Relaxed crystal structures

V2N (P-3m1), relaxed in r2SCAN:
{"group": "P-3m1", "cell": {"a": 2.861, "c": 4.412}, "sites": [["V", "2d", "1/3", "2/3", 0.2516], ["N", "1a", 0, 0, 0]]}

CoBe2 (P6/mmm), no spin, relaxed in r2SCAN:
{"group": "P6/mmm", "cell": {"a": 3.485, "c": 2.368}, "sites": [["Co", "1a", 0, 0, 0], ["Be", "2d", "1/3", "2/3", 0.5]]}

NiBe2 (P-3m1), relaxed in r2SCAN:
{"group": "P-3m1", "cell": {"a": 3.546, "c": 2.342}, "sites": [["Be", "2d", "1/3", "2/3", 0.4345], ["Ni", "1a", 0, 0, 0]]}

NiBe2 (P-3m1), relaxed in PBEsol:
{"group": "P-3m1", "cell": {"a": 3.534, "c": 2.339}, "sites": [["Be", "2d", "1/3", "2/3", 0.4428], ["Ni", "1a", 0, 0, 0]]}

CuBe2 (P-3m1), relaxed in r2SCAN:
{"group": "P-3m1", "cell": {"a": 3.675, "c": 2.337}, "sites": [["Be", "2d", "1/3", "2/3", 0.3814], ["Cu", "1a", 0, 0, 0]]}

Be2N (P-3m1), relaxed in PBEsol:
{"group": "P-3m1", "cell": {"a": 2.659, "c": 3.976}, "sites": [["Be", "2d", "1/3", "2/3", 0.1964], ["N", "1a", 0, 0, 0]]}

Cr2C (P-3m1), relaxed in r2SCAN:
{"group": "P-3m1", "cell": {"a": 2.838, "c": 4.346}, "sites": [["Cr", "2d", "1/3", "2/3", 0.2531], ["C", "1a", 0, 0, 0]]}

Cr2C (P-3m1), no spin, relaxed in r2SCAN:
{"group": "P-3m1", "cell": {"a": 2.813, "c": 4.231}, "sites": [["Cr", "2d", "1/3", "2/3", 0.2525], ["C", "1a", 0, 0, 0]]}

V2O (C2/m), relaxed in r2SCAN:
{"group": "C2/m", "cell": {"a": 4.624, "b": 2.865, "c": 4.996, "beta": 101.92}, "sites": [["V", "4i", 0.2809, 0, 0.7214], ["O", "2a", 0, 0, 0]]}

Ti2O (Pnnm), relaxed in r2SCAN:
{"group": "Pnnm", "cell": {"a": 4.76, "b": 5.108, "c": 8.936}, "sites": [["Ti", "4g", 0.2712, 0.3246, 0], ["Ti", "8h", 0.2439, 0.3364, 0.3299], ["O", "2a", 0, 0, 0], ["O", "4f", 0, 0.5, 0.1578]]}

Ti2O (P42/mnm), relaxed in r2SCAN:
{"group": "P4_2/mnm", "cell": {"a": 4.956, "c": 2.986}, "sites": [["Ti", "4f", 0.289, 0.289, 0], ["O", "2a", 0, 0, 0]]}
